Relaxed structures from a DFT study of SiF3N(CH3)2 adsorbed on Si-terminated NbSi2(10-12)

They can include metastable forms and reference structures, such as a clean host or a free molecule. Learned potentials proposed many of the starting structures, and made any amorphous part.

A slab (C2F3H6NNb27Si61), relaxed in rev-vdW-DF2 with the first 45 atoms held:
100
Lattice="14.3393 0 0 -4.658 10.7008 0 0 0 25" pbc="T T F"
Si 10.837 1.617 6
Si 6.56 2.243 6.037
Si -0.275 5.184 6
Si 9.787 5.81 6.037
Si 2.952 8.751 6
Si -1.325 9.377 6.037
Si 13.782 0.504 6.487
Si 2.67 4.071 6.487
Si 5.897 7.638 6.487
Nb 8.364 0.541 6.881
Si 4.105 1.081 6.863
Nb 11.592 4.108 6.881
Si 7.332 4.648 6.863
Nb 0.479 7.674 6.881
Si 10.559 8.215 6.863
Nb 0.284 2.986 7.313
Nb 3.511 6.553 7.313
Nb 6.738 10.12 7.313
Nb 1.702 0.082 7.744
Nb 4.929 3.648 7.744
Nb 8.156 7.215 7.744
Si 9.119 3.031 7.763
Si -1.993 6.598 7.763
Si 1.234 10.165 7.763
Si 12.238 1.901 8.138
Si 1.126 5.468 8.138
Si 4.353 9.035 8.138
Si 6.803 2.023 8.588
Si 2.526 2.649 8.626
Si 10.03 5.59 8.588
Si 5.753 6.216 8.626
Si -1.082 9.157 8.588
Si 8.981 9.783 8.626
Si 9.748 0.911 9.076
Si -1.364 4.478 9.076
Si 1.863 8.045 9.076
Nb 4.331 0.947 9.47
Si 0.071 1.487 9.451
Nb 7.558 4.514 9.47
Si 3.298 5.054 9.451
Nb 10.785 8.081 9.47
Si 6.525 8.621 9.451
Nb 10.589 3.393 9.901
Nb -0.523 6.96 9.901
Nb 2.704 10.526 9.901
Nb 12.006 0.494 10.31
Si 5.086 3.423 10.322
Nb 0.896 4.065 10.313
Si 8.314 6.992 10.324
Nb 4.122 7.625 10.307
Si -2.801 10.559 10.324
Si 8.222 2.303 10.711
Si 11.449 5.87 10.711
Si 0.332 9.44 10.712
Si 12.835 3.071 11.182
Si 1.723 6.634 11.169
Si 4.951 10.202 11.182
Si 2.724 2.432 11.262
Si 5.954 5.997 11.255
Si 9.179 9.565 11.257
Si 5.711 1.32 11.709
Si 8.935 4.894 11.711
Si -2.173 8.461 11.713
Nb 0.309 1.385 12.037
Nb 3.539 4.953 12.035
Nb 6.763 8.516 12.039
Si 10.463 1.902 12.217
Si -0.662 5.467 12.209
Si 2.577 9.036 12.214
Nb 3.357 0.204 12.412
Nb 6.586 3.769 12.406
Nb 9.813 7.339 12.411
Si 12.267 0.225 12.946
Nb 7.967 0.886 12.866
Si 1.144 3.828 12.934
Nb 11.194 4.456 12.867
Si 4.373 7.368 12.94
Nb 0.095 8.015 12.85
Si 4.22 2.634 13.198
Si 7.427 6.203 13.208
Si -3.682 9.775 13.205
Si 12.802 2.593 13.575
Si 8.919 3.296 13.607
Si 1.759 6.207 13.603
Si -2.185 6.866 13.61
Si 4.929 9.742 13.578
Si 1.035 10.424 13.607
H 2.482 3.631 15.602
H 0.218 4.463 15.778
H 3.866 4.68 15.994
N 1.958 5.602 16.14
H -0.092 6.154 16.239
C 2.837 4.424 16.28
F 3.999 7.372 16.296
C 0.545 5.281 16.438
F 1.57 8.255 16.548
Si 2.552 7.056 16.851
H 2.827 4.032 17.312
H 0.417 4.961 17.487
F 2.679 6.937 18.43

A slab (C2F3H6NNb27Si61), relaxed in rev-vdW-DF2 with the first 45 atoms held:
100
Lattice="14.3393 0 0 -4.658 10.7008 0 0 0 25" pbc="T T F"
Si 10.837 1.617 6
Si 6.56 2.243 6.037
Si -0.275 5.184 6
Si 9.787 5.81 6.037
Si 2.952 8.751 6
Si -1.325 9.377 6.037
Si 13.782 0.504 6.487
Si 2.67 4.071 6.487
Si 5.897 7.638 6.487
Nb 8.364 0.541 6.881
Si 4.105 1.081 6.863
Nb 11.592 4.108 6.881
Si 7.332 4.648 6.863
Nb 0.479 7.674 6.881
Si 10.559 8.215 6.863
Nb 0.284 2.986 7.313
Nb 3.511 6.553 7.313
Nb 6.738 10.12 7.313
Nb 1.702 0.082 7.744
Nb 4.929 3.648 7.744
Nb 8.156 7.215 7.744
Si 9.119 3.031 7.763
Si -1.993 6.598 7.763
Si 1.234 10.165 7.763
Si 12.238 1.901 8.138
Si 1.126 5.468 8.138
Si 4.353 9.035 8.138
Si 6.803 2.023 8.588
Si 2.526 2.649 8.626
Si 10.03 5.59 8.588
Si 5.753 6.216 8.626
Si -1.082 9.157 8.588
Si 8.981 9.783 8.626
Si 9.748 0.911 9.076
Si -1.364 4.478 9.076
Si 1.863 8.045 9.076
Nb 4.331 0.947 9.47
Si 0.071 1.487 9.451
Nb 7.558 4.514 9.47
Si 3.298 5.054 9.451
Nb 10.785 8.081 9.47
Si 6.525 8.621 9.451
Nb 10.589 3.393 9.901
Nb -0.523 6.96 9.901
Nb 2.704 10.526 9.901
Nb 12.008 0.499 10.315
Si 5.087 3.425 10.323
Nb 0.895 4.058 10.309
Si 8.311 6.992 10.324
Nb 4.121 7.629 10.311
Si -2.797 10.555 10.322
Si 8.223 2.302 10.711
Si 11.444 5.871 10.708
Si 0.337 9.437 10.712
Si 12.835 3.062 11.164
Si 1.724 6.636 11.181
Si 4.95 10.205 11.181
Si 2.726 2.43 11.259
Si 5.951 5.999 11.26
Si 9.173 9.566 11.263
Si 5.709 1.326 11.709
Si 8.938 4.894 11.711
Si -2.173 8.451 11.709
Nb 0.312 1.385 12.034
Nb 3.535 4.949 12.04
Nb 6.764 8.52 12.038
Si 10.449 1.899 12.208
Si -0.653 5.473 12.21
Si 2.578 9.037 12.22
Nb 3.359 0.201 12.406
Nb 6.587 3.772 12.41
Nb 9.812 7.335 12.408
Nb 11.209 4.448 12.844
Si 12.256 0.273 12.944
Nb 7.966 0.89 12.868
Si 1.134 3.811 12.942
Si 4.381 7.367 12.945
Nb 0.08 8.021 12.867
Si 4.205 2.637 13.206
Si 7.433 6.209 13.206
Si -3.668 9.767 13.193
Si 12.902 2.666 13.608
Si 8.93 3.302 13.609
Si 1.711 6.185 13.579
Si -2.194 6.851 13.611
Si 4.937 9.747 13.578
Si 1.033 10.434 13.608
H 11.095 2.86 15.944
H -1.458 4.559 15.875
F 1.404 1.641 15.961
N 13.167 2.476 16.08
F 9.189 10.558 16.117
H 11.51 1.143 16.187
H 0.234 4.073 16.156
C -0.809 3.867 16.438
C 11.771 2.17 16.477
Si -0.011 1.292 16.57
H -0.942 4.046 17.518
H 11.63 2.297 17.563
F 0.152 1.256 18.149

A slab (C2F3H6NNb27Si61), relaxed in rev-vdW-DF2 with the first 45 atoms held:
100
Lattice="14.3393 0 0 -4.658 10.7008 0 0 0 25" pbc="T T F"
Si 10.837 1.617 6
Si 6.56 2.243 6.037
Si -0.275 5.184 6
Si 9.787 5.81 6.037
Si 2.952 8.751 6
Si -1.325 9.377 6.037
Si 13.782 0.504 6.487
Si 2.67 4.071 6.487
Si 5.897 7.638 6.487
Nb 8.364 0.541 6.881
Si 4.105 1.081 6.863
Nb 11.592 4.108 6.881
Si 7.332 4.648 6.863
Nb 0.479 7.674 6.881
Si 10.559 8.215 6.863
Nb 0.284 2.986 7.313
Nb 3.511 6.553 7.313
Nb 6.738 10.12 7.313
Nb 1.702 0.082 7.744
Nb 4.929 3.648 7.744
Nb 8.156 7.215 7.744
Si 9.119 3.031 7.763
Si -1.993 6.598 7.763
Si 1.234 10.165 7.763
Si 12.238 1.901 8.138
Si 1.126 5.468 8.138
Si 4.353 9.035 8.138
Si 6.803 2.023 8.588
Si 2.526 2.649 8.626
Si 10.03 5.59 8.588
Si 5.753 6.216 8.626
Si -1.082 9.157 8.588
Si 8.981 9.783 8.626
Si 9.748 0.911 9.076
Si -1.364 4.478 9.076
Si 1.863 8.045 9.076
Nb 4.331 0.947 9.47
Si 0.071 1.487 9.451
Nb 7.558 4.514 9.47
Si 3.298 5.054 9.451
Nb 10.785 8.081 9.47
Si 6.525 8.621 9.451
Nb 10.589 3.393 9.901
Nb -0.523 6.96 9.901
Nb 2.704 10.526 9.901
Nb 12.007 0.491 10.309
Si 5.083 3.425 10.324
Nb 0.894 4.062 10.311
Si 8.315 6.988 10.322
Nb 4.123 7.633 10.315
Si -2.798 10.559 10.323
Si 8.217 2.304 10.708
Si 11.449 5.87 10.711
Si 0.337 9.436 10.711
Si 12.836 3.069 11.182
Si 1.723 6.639 11.181
Si 4.95 10.196 11.164
Si 2.724 2.432 11.26
Si 5.946 5.999 11.263
Si 9.18 9.564 11.259
Si 5.71 1.327 11.711
Si 8.939 4.884 11.709
Si -2.176 8.46 11.709
Nb 0.308 1.382 12.04
Nb 3.537 4.953 12.038
Nb 6.766 8.519 12.033
Si 10.459 1.906 12.21
Si -0.65 5.47 12.22
Si 2.565 9.033 12.208
Nb 3.36 0.205 12.411
Nb 6.585 3.768 12.408
Nb 9.814 7.335 12.406
Nb 7.981 0.881 12.844
Si 12.245 0.244 12.943
Si 1.154 3.8 12.945
Nb 11.192 4.454 12.867
Si 4.372 7.405 12.944
Nb 0.08 8.024 12.868
Si 4.206 2.642 13.206
Si 7.445 6.201 13.192
Si -3.68 9.771 13.206
Si 12.821 2.617 13.58
Si 8.918 3.285 13.61
Si 1.708 6.178 13.578
Si -2.194 6.867 13.608
Si 5.017 9.8 13.606
Si 1.045 10.435 13.609
H 9.54 0.961 15.901
H 3.178 9.884 15.929
F 7.871 8.865 15.966
F 6.05 7.006 16.124
N 5.263 9.593 16.09
H 11.251 0.552 16.186
H 3.667 8.186 16.167
C 10.218 0.295 16.461
C 3.877 9.222 16.466
Si 6.473 8.459 16.577
H 10.071 0.46 17.542
H 3.716 9.337 17.551
F 6.642 8.429 18.156

A slab (C2F3H6NNb27Si61), relaxed in rev-vdW-DF2 with the first 45 atoms held:
100
Lattice="14.3393 0 0 -4.658 10.7008 0 0 0 25" pbc="T T F"
Si 10.837 1.617 6
Si 6.56 2.243 6.037
Si -0.275 5.184 6
Si 9.787 5.81 6.037
Si 2.952 8.751 6
Si -1.325 9.377 6.037
Si 13.782 0.504 6.487
Si 2.67 4.071 6.487
Si 5.897 7.638 6.487
Nb 8.364 0.541 6.881
Si 4.105 1.081 6.863
Nb 11.592 4.108 6.881
Si 7.332 4.648 6.863
Nb 0.479 7.674 6.881
Si 10.559 8.215 6.863
Nb 0.284 2.986 7.313
Nb 3.511 6.553 7.313
Nb 6.738 10.12 7.313
Nb 1.702 0.082 7.744
Nb 4.929 3.648 7.744
Nb 8.156 7.215 7.744
Si 9.119 3.031 7.763
Si -1.993 6.598 7.763
Si 1.234 10.165 7.763
Si 12.238 1.901 8.138
Si 1.126 5.468 8.138
Si 4.353 9.035 8.138
Si 6.803 2.023 8.588
Si 2.526 2.649 8.626
Si 10.03 5.59 8.588
Si 5.753 6.216 8.626
Si -1.082 9.157 8.588
Si 8.981 9.783 8.626
Si 9.748 0.911 9.076
Si -1.364 4.478 9.076
Si 1.863 8.045 9.076
Nb 4.331 0.947 9.47
Si 0.071 1.487 9.451
Nb 7.558 4.514 9.47
Si 3.298 5.054 9.451
Nb 10.785 8.081 9.47
Si 6.525 8.621 9.451
Nb 10.589 3.393 9.901
Nb -0.523 6.96 9.901
Nb 2.704 10.526 9.901
Nb 12.006 0.494 10.31
Si 5.087 3.423 10.322
Nb 0.896 4.067 10.314
Si 8.314 6.992 10.323
Nb 4.122 7.624 10.308
Si -2.801 10.559 10.324
Si 8.222 2.303 10.711
Si 11.449 5.869 10.711
Si 0.331 9.44 10.712
Si 12.835 3.071 11.181
Si 1.723 6.636 11.167
Si 4.951 10.2 11.178
Si 2.724 2.432 11.261
Si 5.954 5.997 11.257
Si 9.179 9.565 11.256
Si 5.711 1.319 11.708
Si 8.935 4.894 11.711
Si -2.173 8.461 11.713
Nb 0.309 1.385 12.038
Nb 3.538 4.954 12.036
Nb 6.764 8.516 12.04
Si 10.463 1.902 12.216
Si -0.662 5.465 12.21
Si 2.578 9.037 12.215
Nb 3.357 0.204 12.411
Nb 6.587 3.769 12.406
Nb 9.814 7.338 12.41
Nb 0.098 8.015 12.85
Si 12.267 0.226 12.945
Nb 7.967 0.887 12.865
Si 1.148 3.829 12.931
Nb 11.194 4.457 12.866
Si 4.372 7.372 12.94
Si 4.222 2.632 13.197
Si 7.428 6.203 13.209
Si -3.682 9.776 13.204
Si 12.802 2.594 13.574
Si 8.919 3.296 13.607
Si 1.762 6.21 13.609
Si -2.184 6.865 13.611
Si 4.939 9.754 13.574
Si 1.036 10.424 13.607
H 2.955 3.853 15.6
H 0.581 4.125 15.77
H 4.06 5.207 15.934
N 1.988 5.673 16.05
H -0.137 5.722 16.1
C 3.116 4.734 16.24
F 3.532 7.898 16.223
C 0.685 5.043 16.368
F 0.961 8.146 16.533
Si 2.218 7.225 16.785
H 3.192 4.4 17.29
H 0.614 4.779 17.438
F 2.399 7.088 18.356

A slab (C2F3H6NNb27Si61), relaxed in rev-vdW-DF2 with the first 45 atoms held:
100
Lattice="14.3393 0 0 -4.658 10.7008 0 0 0 25" pbc="T T F"
Si 10.837 1.617 6
Si 6.56 2.243 6.037
Si -0.275 5.184 6
Si 9.787 5.81 6.037
Si 2.952 8.751 6
Si -1.325 9.377 6.037
Si 13.782 0.504 6.487
Si 2.67 4.071 6.487
Si 5.897 7.638 6.487
Nb 8.364 0.541 6.881
Si 4.105 1.081 6.863
Nb 11.592 4.108 6.881
Si 7.332 4.648 6.863
Nb 0.479 7.674 6.881
Si 10.559 8.215 6.863
Nb 0.284 2.986 7.313
Nb 3.511 6.553 7.313
Nb 6.738 10.12 7.313
Nb 1.702 0.082 7.744
Nb 4.929 3.648 7.744
Nb 8.156 7.215 7.744
Si 9.119 3.031 7.763
Si -1.993 6.598 7.763
Si 1.234 10.165 7.763
Si 12.238 1.901 8.138
Si 1.126 5.468 8.138
Si 4.353 9.035 8.138
Si 6.803 2.023 8.588
Si 2.526 2.649 8.626
Si 10.03 5.59 8.588
Si 5.753 6.216 8.626
Si -1.082 9.157 8.588
Si 8.981 9.783 8.626
Si 9.748 0.911 9.076
Si -1.364 4.478 9.076
Si 1.863 8.045 9.076
Nb 4.331 0.947 9.47
Si 0.071 1.487 9.451
Nb 7.558 4.514 9.47
Si 3.298 5.054 9.451
Nb 10.785 8.081 9.47
Si 6.525 8.621 9.451
Nb 10.589 3.393 9.901
Nb -0.523 6.96 9.901
Nb 2.704 10.526 9.901
Nb 12.006 0.494 10.31
Si 5.087 3.423 10.322
Nb 0.896 4.065 10.313
Si 8.314 6.992 10.324
Nb 4.122 7.625 10.308
Si -2.801 10.559 10.324
Si 8.222 2.303 10.711
Si 11.449 5.87 10.711
Si 0.332 9.44 10.712
Si 12.835 3.072 11.182
Si 1.723 6.634 11.169
Si 4.951 10.201 11.181
Si 2.724 2.432 11.261
Si 5.954 5.997 11.255
Si 9.179 9.565 11.257
Si 5.711 1.32 11.708
Si 8.935 4.894 11.711
Si -2.173 8.461 11.713
Nb 0.309 1.385 12.038
Nb 3.539 4.953 12.035
Nb 6.763 8.516 12.04
Si 10.463 1.902 12.217
Si -0.662 5.467 12.209
Si 2.577 9.037 12.213
Nb 3.357 0.204 12.411
Nb 6.586 3.769 12.406
Nb 9.814 7.339 12.411
Si 12.266 0.224 12.946
Nb 7.967 0.886 12.866
Si 1.146 3.828 12.933
Nb 11.194 4.456 12.867
Si 4.372 7.369 12.94
Nb 0.096 8.015 12.85
Si 4.221 2.634 13.198
Si 7.427 6.203 13.209
Si -3.682 9.776 13.205
Si 12.801 2.592 13.575
Si 8.919 3.296 13.607
Si 1.76 6.208 13.604
Si -2.185 6.866 13.61
Si 4.931 9.744 13.578
Si 1.035 10.424 13.607
H 2.556 3.66 15.606
H 0.264 4.397 15.764
H 3.896 4.769 15.985
N 1.952 5.616 16.117
H -0.121 6.08 16.196
C 2.878 4.475 16.274
F 3.913 7.475 16.292
C 0.552 5.238 16.413
F 1.446 8.249 16.546
Si 2.48 7.091 16.841
H 2.883 4.097 17.311
H 0.431 4.929 17.466
F 2.607 6.961 18.419
